Relaxed surfaces of BaY2O2 (I4/mmm)

Miller indices refer to the conventional cell with roughly a = 4.0 Å, c = 18.0 Å. A slab's termination, or an adsorbate's site, needn't be the most stable one. Unless it was free, the lattice is the bulk crystal's, which may come from another functional.

A (001) slab with Y2O2 beyond the crystal's formula (1 Ba, 4 O and 4 Y atoms), relaxed in r2SCAN+rVV10:
9
Lattice="3.9613 0 0 0 3.9613 0 0 0 27.0242" pbc="T T F"
Y 0 0 7.96
O 1.981 0 8.918
O 0 1.981 8.918
Y 1.981 1.981 10.012
Ba 0 0 13.512
Y 1.981 1.981 17.012
O 1.981 0 18.106
O 0 1.981 18.106
Y 0 0 19.064

A (001) slab (4 Ba, 8 O and 8 Y atoms), relaxed in r2SCAN+rVV10:
20
Lattice="3.9613 0 0 0 7.9225 0 0 0 34.1217" pbc="T T F"
Ba 0 0 8.187
Y 1.981 1.913 11.445
Y 1.981 6.009 11.445
O 1.981 3.961 12.373
O 0 1.966 12.475
O 0 5.956 12.475
O 1.981 0 12.568
Y 0 3.961 13.446
Y 0 0 13.557
Ba 1.981 1.981 17.061
Ba 1.981 5.942 17.061
Y 0 3.961 20.565
Y 0 0 20.676
O 0 1.995 21.646
O 1.981 3.961 21.554
O 0 5.927 21.646
O 1.981 0 21.749
Y 1.981 2.048 22.677
Y 1.981 5.874 22.677
Ba 0 3.961 25.935
